Relaxed point defects in Cd2Ge2AsP3 (C2)

Each is one defect in a periodic cell, named by the atoms that it adds and removes. Nearby atoms may have rearranged, and its site needn't be the most stable one. Unless it was free, the lattice is the bulk crystal's, which may come from another functional.

One interstitial Al atom (AlAs6Cd12Ge12P18, charge +1), relaxed in r2SCAN:
49
Lattice="3.4772 -8.6948 5.157 3.4772 8.6948 5.157 -5.4028 0 10.3418" pbc="T T T"
P 1.189 -1.501 3.697
Cd -0.76 -0.071 4.558
Cd 1.849 -2.846 5.766
Cd 1.553 2.867 5.9
P 0.03 -4.507 6.465
P -0.415 1.411 6.606
Ge 4.036 5.735 7.127
Ge 3.927 -5.932 7.208
Ge 4.081 -0.04 7.161
P 2.128 -7.274 7.743
P 2.127 -1.256 7.74
P 2.125 4.55 7.742
Ge 0.33 -5.927 8.27
Ge 0.167 -0.045 8.318
Ge 0.212 5.738 8.351
P -1.65 -1.527 8.729
P -1.536 4.277 8.829
P 4.665 1.414 8.875
P 4.228 -4.515 9.014
Cd 2.699 2.87 9.585
Cd 2.412 -2.845 9.71
Cd -3.497 0.206 9.93
As 0.561 -4.6 10.299
As 0.718 1.263 10.281
As 0.783 6.956 10.425
Cd 5.013 -0.063 10.926
Cd -1.304 -2.803 10.97
Cd -1.125 3.012 11.03
P 3.065 -1.498 11.782
P -3.016 1.518 11.982
Ge 1.281 -0.064 12.225
Ge 1.622 5.369 12.217
Ge 1.279 -5.868 12.256
P -0.575 -7.177 12.911
P -0.573 -1.308 12.913
P -0.584 4.655 12.913
Al -0.576 7.092 12.903
Ge -2.429 -5.867 13.566
Ge -2.432 -0.065 13.595
Ge -2.78 5.378 13.605
P 1.866 1.533 13.828
Cd -0.029 3.018 14.793
Cd 0.161 -2.802 14.856
As -1.944 6.954 15.402
As -1.705 -4.603 15.524
As -1.871 1.265 15.538
Cd 2.339 0.227 15.883
P 0.387 4.279 16.994
P 0.501 -1.515 17.09

One interstitial Al atom (AlAs6Cd12Ge12P18, charge -1), loosely relaxed in r2SCAN:
49
Lattice="3.4772 -8.6948 5.157 3.4772 8.6948 5.157 -5.4028 0 10.3418" pbc="T T T"
Ge 0.262 2.03 3.261
P 1.441 4.437 3.591
P 1.174 -1.623 3.807
Cd -0.87 -0.169 4.503
As 3.448 1.249 5.127
As 3.494 -4.614 5.198
Cd 1.567 2.978 5.798
Cd 1.623 -2.943 5.934
P -0.358 1.4 6.584
P -0.372 -4.361 6.66
Ge 4.055 -0.01 7.078
Ge 4.063 5.774 7.127
P 1.711 -7.314 7.62
P 2.153 4.565 7.703
P 2.192 -1.236 7.757
Ge 0.259 5.819 8.239
Ge 0.091 -5.922 8.355
Ge 0.308 0.014 8.356
P 4.661 1.511 8.749
P -1.444 -1.418 8.849
Cd 2.833 -2.971 9.528
Cd -3.274 0.175 9.62
Cd 2.728 2.994 9.656
As 0.835 -4.56 10.23
As 0.736 1.365 10.333
As 0.644 7.027 10.326
Cd 4.936 -0.06 10.725
Cd -1.096 -2.893 10.936
Cd -1.092 3.155 10.908
P 3.022 -1.478 11.656
Al -3.534 3.399 11.829
P -3.697 1.054 12.045
Ge 1.374 -5.82 12.232
Ge 1.268 -0.03 12.248
Ge 1.365 5.793 12.298
P -0.52 -7.017 12.876
P -0.577 -1.312 12.868
P -0.498 4.635 12.912
Ge -2.392 -5.756 13.496
Ge -2.475 -0.16 13.581
Ge -2.304 5.984 13.564
P 1.982 -4.29 13.884
P 1.754 1.443 13.999
Cd -0.052 -2.891 14.797
Cd -0.127 2.985 14.792
As -1.752 7.232 15.548
Cd 2.292 0.144 16.107
P 0.445 -1.4 16.905
P 0.421 4.34 16.894

One interstitial Al atom (AlAs6Cd12Ge12P18, atomic moments summing to 0.4 μB), loosely relaxed in r2SCAN:
49
Lattice="3.4772 -8.6948 5.157 3.4772 8.6948 5.157 -5.4028 0 10.3418" pbc="T T T"
Ge 0.611 1.9 3.276
P 1.128 -1.44 3.67
P 1.318 4.444 3.654
Cd -1.021 -0.087 4.475
As 3.328 -4.558 5.136
Cd 1.5 -2.79 5.804
Cd 1.594 2.93 5.874
P -0.392 1.391 6.574
Ge 4.037 -0.033 7.114
Ge 4.047 5.774 7.12
P 1.927 -7.16 7.634
P 2.157 -1.264 7.729
P 2.149 4.553 7.737
Ge 0.193 -5.876 8.34
Ge 0.263 -0.036 8.322
Ge 0.226 5.748 8.305
P -1.51 -1.465 8.825
P 4.662 1.462 8.792
Cd 2.736 -2.911 9.583
Cd -3.353 0.114 9.617
Cd 2.755 2.962 9.653
As 0.798 -4.544 10.274
As 0.793 1.287 10.297
As 0.616 6.997 10.344
Cd -1.138 -2.882 10.94
Cd 4.959 -0.024 10.861
Cd -1.095 2.973 10.934
P 3.064 -1.506 11.731
P 3.101 4.339 11.788
P -3.133 1.356 11.867
Ge 1.33 -5.851 12.245
Ge 1.312 -0.054 12.257
Ge 1.317 5.734 12.29
P -0.558 -7.06 12.869
P -0.537 -1.328 12.867
P -0.572 4.557 12.909
Ge -2.423 -5.795 13.467
Ge -2.377 -0.104 13.554
Ge -2.344 5.933 13.584
P 1.926 -4.367 13.948
P 1.865 1.442 13.969
Cd -0.089 -2.904 14.792
Cd -0.026 2.959 14.793
As -1.877 1.256 15.495
As -1.807 7.2 15.552
Cd 2.243 0.105 16.101
P 0.399 -1.452 16.928
P 0.399 4.338 16.902
Al -0.247 -5.002 16.951

One interstitial Al atom (AlAs12Cd24Ge24P36, charge +2, atomic moments summing to 0.5 μB), relaxed in r2SCAN:
97
Lattice="0.7758 8.6948 10.3279 -0.7758 8.6948 -10.3279 -12.3572 5.7965 0.0278" pbc="T T T"
P -2.117 10.281 -7.729
P -8.296 13.181 -7.727
Ge -3.995 11.525 -7.118
Ge -10.182 14.4 -7.097
P -5.772 10.09 -6.624
P -11.964 12.978 -6.607
Cd -1.512 8.698 -5.826
Cd -7.702 11.575 -5.84
As -3.473 12.847 -5.157
As -3.449 7.05 -5.138
As -9.641 9.941 -5.113
As -9.67 15.744 -5.144
Cd -5.419 8.676 -4.512
Cd -11.612 11.572 -4.493
Cd -5.405 14.505 -4.502
Cd -11.601 17.387 -4.431
P -1.153 4.281 -3.677
P -7.322 7.174 -3.663
P -1.164 10.093 -3.691
P -7.33 13.002 -3.719
Ge -2.928 5.722 -3.179
Ge -9.121 8.585 -3.173
Ge -2.932 11.535 -3.198
Ge -9.107 14.428 -3.187
P -4.802 4.478 -2.557
P -4.795 10.261 -2.6
P -11.027 13.227 -2.623
P -4.827 16.095 -2.597
P -11 7.371 -2.539
P -10.996 18.982 -2.547
Ge -0.538 2.806 -1.972
Ge -6.694 5.701 -1.96
Ge -0.543 8.647 -1.969
Ge -6.648 11.533 -2.047
Ge -0.521 14.425 -1.957
Ge -6.697 17.341 -1.964
P -2.296 7.189 -1.463
P -2.31 12.986 -1.461
P -8.483 15.906 -1.484
P -8.473 10.156 -1.378
Cd -10.665 11.583 -0.78
Cd -4.198 8.708 -0.67
Cd -4.105 14.627 -0.668
Cd -4.215 2.89 -0.648
Cd -10.416 5.762 -0.647
Cd -10.393 17.412 -0.637
As -0.075 4.102 0.026
As -6.096 7.009 -0.003
As -6.097 12.835 0.013
As -0.004 15.733 0.013
As -12.331 15.754 0.018
As -6.169 18.639 0.014
Al -8.126 11.543 0.628
Cd -1.973 5.826 0.691
Cd -8.093 8.489 0.708
Cd -1.894 11.62 0.676
Cd -8.096 14.657 0.691
Cd -1.928 17.403 0.682
Cd -8.112 20.285 0.694
P -3.85 4.279 1.488
P -10.072 7.149 1.51
P -3.777 10.059 1.48
P -9.973 12.918 1.469
P -3.838 15.895 1.516
P -10.022 18.781 1.503
Ge -5.628 5.704 1.989
Ge -11.82 8.618 2.017
Ge -11.82 14.461 1.994
Ge -5.625 17.333 1.983
Ge -11.802 20.215 1.996
Ge -5.472 11.519 2.057
P -1.312 7.386 2.593
P -7.504 10.324 2.599
P -1.319 13.18 2.599
P -7.501 16.109 2.654
Ge -3.188 8.611 3.222
Ge -3.182 14.433 3.224
Ge -9.406 17.341 3.238
Ge -9.459 11.522 3.332
P -4.987 7.185 3.686
P -11.174 15.896 3.725
P -11.218 10.068 3.757
P -4.955 13.002 3.755
Cd -0.764 5.808 4.522
Cd -0.739 11.597 4.51
Cd -6.91 14.483 4.524
Cd -6.889 8.616 4.564
As -2.676 9.941 5.175
As -8.872 12.876 5.231
Cd -4.609 11.577 5.881
Cd -10.848 14.508 5.866
P -0.377 7.182 6.649
P -6.56 10.099 6.633
Ge -2.15 8.623 7.136
Ge -8.34 11.524 7.171
P -1.535 10.073 8.864
P -7.7 12.979 8.888

One interstitial Co atom (As6Cd12CoGe12P18, charge +3, atomic moments summing to 3.1 μB), loosely relaxed in r2SCAN:
49
Lattice="3.4772 -8.6948 5.157 3.4772 8.6948 5.157 -5.4028 0 10.3418" pbc="T T T"
P 1.146 -1.513 3.695
Cd -0.796 -0.032 4.505
As 3.407 1.334 5.118
As 3.478 7.068 5.191
As 3.532 -4.566 5.266
Cd 1.403 -2.907 5.779
Cd 1.434 2.954 5.849
P -0.418 1.359 6.615
Ge 4.027 -6.027 7.14
Co 3.871 -2.847 7.079
Ge 4.01 0.143 7.143
Ge 3.982 5.721 7.136
P 2.233 -1.278 7.74
P 2.088 4.504 7.736
P 2.099 -7.158 7.756
Ge 0.234 -5.887 8.363
Ge 0.18 -0.107 8.353
Ge 0.21 5.724 8.368
P 4.601 -4.354 8.718
P -1.565 -1.542 8.86
P 4.635 1.492 8.932
P -1.541 4.241 8.855
Cd -3.453 -0.004 9.653
Cd 2.65 2.932 9.651
Cd 2.637 -2.911 9.78
As 0.73 -4.579 10.339
As 0.769 1.202 10.298
As 0.726 7.039 10.338
Cd -1.191 -2.887 11.007
Cd 4.988 -0.004 10.981
Cd -1.173 2.868 10.981
P 3.084 -1.488 11.818
P -3.047 1.322 11.804
P 3.065 4.262 11.799
Ge 1.271 -5.91 12.293
Ge 1.287 -0.076 12.286
Ge 1.295 5.719 12.284
P -0.633 -7.104 12.944
P -0.586 -1.316 12.917
P -0.563 4.456 12.88
Ge -2.487 -5.797 13.495
Ge -2.462 -0.097 13.556
Ge -2.364 5.724 13.591
P 1.91 1.396 13.991
Cd 0.098 -2.879 14.764
Cd 0.012 2.902 14.818
Cd 2.311 0.044 16.123
P 0.36 4.319 16.938
P 0.296 -1.498 17.023

One interstitial Co atom (As6Cd12CoGe12P18, charge +1, atomic moments summing to 1.9 μB), loosely relaxed in r2SCAN:
49
Lattice="3.4772 -8.6948 5.157 3.4772 8.6948 5.157 -5.4028 0 10.3418" pbc="T T T"
P 1.12 -1.5 3.709
P 1.147 4.3 3.704
Cd -0.779 0.046 4.521
As 3.369 -4.587 5.152
As 3.434 1.238 5.154
As 3.452 7.068 5.22
Cd 1.495 -2.857 5.839
Cd 1.507 2.911 5.833
P -0.397 1.407 6.661
Ge 4.007 -5.849 7.125
Ge 3.998 -0.106 7.092
Ge 4.022 5.721 7.139
P 2.148 4.487 7.746
P 2.12 -7.074 7.758
P 2.119 -1.305 7.758
Ge 0.286 5.737 8.309
Ge 0.244 -5.851 8.383
Ge 0.25 -0.056 8.377
P 4.633 1.36 8.816
P -1.526 -1.472 8.908
P -1.523 4.366 8.866
Cd 2.708 -2.891 9.666
Cd -3.483 -0.015 9.688
Cd 2.749 2.904 9.656
As 0.82 1.242 10.348
As 0.782 -4.56 10.367
As 0.775 7.01 10.36
Co -1.373 5.612 10.843
Cd -1.165 -2.906 11.009
Cd 4.994 0.054 10.992
Cd -1.166 2.801 11.013
P 3.101 -1.482 11.78
P -3.117 1.398 11.809
P 3.1 4.284 11.802
Ge 1.291 -5.878 12.336
Ge 1.317 -0.08 12.325
Ge 1.387 5.732 12.375
P -0.624 -1.256 12.885
P -0.59 4.582 12.895
P -0.587 -7.092 12.958
Ge -2.504 -5.88 13.493
Ge -2.518 -0.06 13.534
Ge -2.483 5.755 13.609
P 1.928 1.417 14.025
Cd -0.225 -2.9 14.725
Cd -0.041 2.879 14.789
Cd 2.299 0.108 16.168
P 0.379 4.29 16.919
P 0.449 -1.532 16.965

One interstitial Co atom (As6Cd12CoGe12P18, charge -1, atomic moments summing to 1.6 μB), loosely relaxed in r2SCAN:
49
Lattice="3.4772 -8.6948 5.157 3.4772 8.6948 5.157 -5.4028 0 10.3418" pbc="T T T"
P 1.183 -1.543 3.685
Cd -0.727 -0.013 4.492
As 3.421 -4.521 5.074
Cd 1.531 2.925 5.673
Cd 1.505 -2.859 5.858
P -0.352 1.424 6.604
Ge 3.859 -5.807 7.058
Ge 4.042 -0.077 7.103
Ge 4.022 5.724 7.097
P 2.1 -7.144 7.717
P 2.133 -1.247 7.734
P 2.142 4.465 7.659
Ge 0.244 -5.886 8.32
Ge 0.303 0.034 8.392
Ge 0.282 5.712 8.356
P 4.409 -4.232 8.824
P -1.436 -1.441 8.803
P 4.691 1.393 8.807
P -1.506 4.269 8.819
Cd -3.335 0.045 9.647
Cd 2.855 2.988 9.623
Cd 2.503 -2.756 9.73
As 0.71 -4.563 10.301
As 0.844 6.973 10.335
As 0.935 1.325 10.366
Cd -1.186 -2.821 10.941
Cd 5.054 -0.027 10.936
Cd -1.183 2.753 10.866
P 3.119 -1.48 11.824
P 3.118 4.295 11.799
P -3.116 1.327 11.879
Ge 1.327 -5.862 12.243
Ge 1.342 -0.054 12.322
Ge 1.244 5.642 12.381
P -0.536 -7.106 12.89
P -0.491 -1.37 12.926
P -0.826 4.346 12.878
Co -2.9 3.223 13.121
Ge -2.432 -5.861 13.454
Ge -2.4 -0.176 13.504
Ge -2.522 5.739 13.562
P 1.947 1.402 14.05
Cd -0.017 2.882 14.795
Cd 0.073 -2.95 14.869
As -1.934 1.194 15.457
As -1.828 7.084 15.488
Cd 2.39 -0.046 16.141
P 0.398 4.303 16.895
P 0.422 -1.5 16.959

One interstitial Co atom (As6Cd12CoGe12P18, charge -3), loosely relaxed in r2SCAN:
49
Lattice="3.4772 -8.6948 5.157 3.4772 8.6948 5.157 -5.4028 0 10.3418" pbc="T T T"
P 1.185 -1.559 3.785
Cd -0.76 -0.039 4.564
As 3.32 -4.552 5.11
As 3.452 1.242 5.122
Cd 1.543 3.009 5.726
Cd 1.427 -2.846 5.99
P -0.302 1.461 6.625
Ge 3.806 -6.008 6.989
Ge 4.083 -0.059 7.064
Ge 4.048 5.814 7.114
P 2.002 -7.218 7.737
P 2.175 4.542 7.696
P 2.2 -1.19 7.785
Ge 0.193 -5.902 8.322
Ge 0.279 5.765 8.364
Ge 0.378 0.101 8.468
P -1.276 -1.491 8.672
P 4.689 -4.284 8.806
P 4.706 1.412 8.779
P -1.507 4.301 8.784
Cd -3.052 0.042 9.533
Cd 2.676 -2.943 9.584
Cd 2.933 3.045 9.632
As 0.706 -4.535 10.266
As 0.962 1.428 10.418
As 0.823 6.901 10.426
Cd -1.314 2.685 10.755
Cd -1.178 -2.729 10.908
Cd 4.979 -0.043 10.912
P 3.058 -1.539 11.75
P -3.215 1.175 11.813
P 3.02 4.288 11.837
Ge 1.349 -5.831 12.202
Ge 1.323 -0.064 12.314
Ge 1.019 5.474 12.518
Co -2.975 3.07 12.765
P -0.514 -7.054 12.895
P -1.099 4.236 12.855
P -0.502 -1.383 12.985
Ge -2.441 -5.801 13.427
Ge -2.436 -0.168 13.54
Ge -2.455 5.904 13.72
P 1.916 1.379 14.066
Cd -0.047 2.92 14.745
Cd 0.038 -3.012 14.979
As -1.693 7.312 15.566
Cd 2.428 -0.029 16.158
P 0.397 4.365 16.847
P 0.477 -1.467 16.997

One interstitial Co atom (As6Cd12CoGe12P18, charge -2, atomic moments summing to 0.9 μB), loosely relaxed in r2SCAN:
49
Lattice="3.4772 -8.6948 5.157 3.4772 8.6948 5.157 -5.4028 0 10.3418" pbc="T T T"
P 1.17 -1.534 3.678
Cd -0.689 0.029 4.491
As 3.458 -4.481 5.182
As 3.411 1.171 5.22
As 3.315 7.046 5.16
Cd 1.49 2.849 5.816
Cd 1.528 -2.816 5.882
P -0.331 -4.387 6.662
P -0.479 1.404 6.657
Ge 3.957 -5.86 7.123
Ge 4.191 -0.294 7.122
Ge 3.972 5.741 7.087
P 2.094 -7.118 7.73
P 2.062 -1.204 7.745
P 2.097 4.505 7.683
Ge 0.288 5.881 8.185
Ge 0.149 -0.083 8.338
Ge 0.247 -5.854 8.378
P 4.536 1.51 8.744
P -1.645 -1.5 8.84
P 4.5 -4.428 8.872
P -1.39 4.503 9.007
Cd 2.545 -2.894 9.55
Cd -3.628 -0.063 9.601
Cd 2.642 2.989 9.672
As 0.808 7.064 10.222
As 0.707 1.273 10.294
As 0.719 -4.569 10.391
Cd 4.923 0.167 10.866
Cd -1.208 -2.86 10.968
Cd -1.272 2.752 11.138
Co -0.554 5.277 11.078
P 3.05 -1.429 11.604
P -3.226 1.318 11.774
Ge 1.289 -0.057 12.24
Ge 1.316 5.619 12.351
Ge 1.347 -5.757 12.453
P -0.604 -1.271 12.883
P -0.601 -6.983 12.981
P -0.585 4.345 13.095
Ge -2.491 -0.05 13.536
Ge -2.532 -5.789 13.561
Ge -2.49 5.58 13.599
P 1.958 1.39 13.963
Cd -0.036 -2.839 14.795
Cd 0 2.708 14.928
Cd 2.465 0.198 16.159
P 1.286 -1.995 16.768
P 0.364 4.322 16.935

One interstitial Co atom (As6Cd12CoGe12P18, atomic moments summing to 1.1 μB), relaxed in r2SCAN:
49
Lattice="3.4772 -8.6948 5.157 3.4772 8.6948 5.157 -5.4028 0 10.3418" pbc="T T T"
P 1.166 -1.537 3.668
Cd -0.738 -0.011 4.48
Cd 1.52 2.9 5.711
Cd 1.517 -2.892 5.82
P -0.378 1.395 6.606
Ge 3.901 -5.806 7.083
Ge 4.029 -0.072 7.105
Ge 4.016 5.703 7.103
P 2.116 -7.135 7.718
P 2.126 -1.288 7.71
P 2.126 4.459 7.676
Ge 0.247 -5.889 8.336
Ge 0.254 -0.058 8.335
Ge 0.266 5.703 8.346
P 4.462 -4.252 8.841
P -1.515 -1.497 8.845
P 4.658 1.386 8.822
P -1.524 4.282 8.823
Cd 2.752 2.92 9.616
Cd 2.559 -2.746 9.73
Cd -3.384 0.074 9.683
As 0.761 -4.567 10.302
As 0.839 1.225 10.321
As 0.8 7.016 10.315
Cd 5.058 -0.016 10.939
Cd -1.102 2.86 10.907
Cd -1.175 -2.902 10.972
P 3.128 -1.468 11.83
P 3.107 4.272 11.778
P -3.06 1.418 11.9
Ge 1.32 -5.871 12.259
Ge 1.323 -0.076 12.319
Ge 1.328 5.704 12.292
P -0.552 -7.104 12.898
P -0.524 -1.371 12.91
P -0.616 4.494 12.862
Co -2.81 3.279 13.173
Ge -2.457 -5.878 13.478
Ge -2.418 -0.162 13.506
Ge -2.455 5.758 13.537
P 1.934 1.404 14.03
Cd -0.02 2.899 14.774
Cd 0.045 -2.935 14.854
As -1.968 -4.537 15.429
As -1.936 1.209 15.451
As -1.837 7.069 15.497
Cd 2.338 -0.008 16.145
P 0.384 4.273 16.912
P 0.407 -1.498 16.952

One interstitial Co atom (As6Cd12CoGe12P18, charge +2, atomic moments summing to 2.5 μB), loosely relaxed in r2SCAN:
49
Lattice="3.4772 -8.6948 5.157 3.4772 8.6948 5.157 -5.4028 0 10.3418" pbc="T T T"
P 1.134 -1.501 3.686
Cd -0.808 -0.028 4.509
As 3.419 1.33 5.124
As 3.484 7.071 5.194
Cd 1.376 -2.915 5.752
Cd 1.431 2.964 5.82
P -0.414 1.363 6.618
Co 3.768 -2.869 7.044
Ge 4.035 -6.015 7.127
Ge 3.993 5.722 7.132
Ge 4.004 0.129 7.154
P 2.221 -1.267 7.74
P 2.098 4.502 7.729
P 2.107 -7.144 7.758
Ge 0.239 -5.881 8.36
Ge 0.194 -0.105 8.352
Ge 0.217 5.714 8.369
P 4.61 -4.337 8.706
P -1.557 -1.536 8.856
P 4.644 1.485 8.926
P -1.537 4.241 8.858
Cd 2.653 2.918 9.641
Cd -3.448 0.004 9.657
Cd 2.651 -2.902 9.776
As 0.734 -4.57 10.338
As 0.772 1.207 10.303
As 0.723 7.027 10.342
Cd -1.183 -2.876 11.012
Cd 4.988 -0.005 10.988
Cd -1.16 2.88 10.99
P 3.085 -1.492 11.827
P -3.035 1.331 11.812
P 3.051 4.262 11.794
Ge 1.279 -5.906 12.291
Ge 1.292 -0.076 12.29
Ge 1.29 5.712 12.292
P -0.627 -7.105 12.933
P -0.575 -1.317 12.934
P -0.569 4.468 12.901
Ge -2.48 -5.806 13.502
Ge -2.456 -0.1 13.56
Ge -2.365 5.742 13.591
P 1.922 1.394 13.998
Cd 0.094 -2.888 14.792
Cd 0.027 2.898 14.82
As -1.867 -4.581 15.583
Cd 2.28 0.01 16.13
P 0.37 4.319 16.944
P 0.275 -1.515 17.038
